Relaxed crystal structures

Rh3ZnB (Pm-3m), relaxed in r2SCAN:
{"group": "Pm-3m", "cell": {"a": 4.034}, "sites": [["Rh", "3c", 0, 0.5, 0.5], ["Zn", "1a", 0, 0, 0], ["B", "1b", 0.5, 0.5, 0.5]]}

La2RuRh4B4 (Fmmm), relaxed in r2SCAN:
{"group": "Fmmm", "cell": {"a": 5.494, "b": 10.084, "c": 11.296}, "sites": [["La", "8i", 0, 0, 0.3577], ["Ru", "4a", 0, 0, 0], ["Rh", "8e", 0.25, 0.25, 0], ["Rh", "8f", 0.25, 0.25, 0.25], ["B", "16m", 0, 0.1608, 0.1286]]}

ErNiRh2B (P4/mmm), relaxed in r2SCAN:
{"group": "P4/mmm", "cell": {"a": 4.158, "c": 3.941}, "sites": [["Er", "1a", 0, 0, 0], ["Ni", "1c", 0.5, 0.5, 0], ["Rh", "2e", 0, 0.5, 0.5], ["B", "1d", 0.5, 0.5, 0.5]]}

ErRh2CuB (P4/mmm), relaxed in r2SCAN:
{"group": "P4/mmm", "cell": {"a": 4.171, "c": 4.06}, "sites": [["Er", "1a", 0, 0, 0], ["Cu", "1c", 0.5, 0.5, 0], ["Rh", "2e", 0, 0.5, 0.5], ["B", "1d", 0.5, 0.5, 0.5]]}

Mg2VRh5B2 (P4/mbm), relaxed in PBEsol:
{"group": "P4/mbm", "cell": {"a": 9.32, "c": 2.885}, "sites": [["Mg", "4g", 0.1763, 0.6763, 0], ["V", "2a", 0, 0, 0], ["Rh", "2c", 0, 0.5, 0.5], ["Rh", "8j", 0.0708, 0.214, 0.5], ["B", "4g", 0.376, 0.876, 0]]}

Ca2NiRh4B4 (Fmmm), relaxed in r2SCAN:
{"group": "Fmmm", "cell": {"a": 5.484, "b": 9.314, "c": 11.225}, "sites": [["Ca", "8i", 0, 0, 0.3596], ["Ni", "4a", 0, 0, 0], ["Rh", "8e", 0.25, 0.25, 0], ["Rh", "8f", 0.25, 0.25, 0.25], ["B", "16m", 0, 0.1554, 0.1294]]}
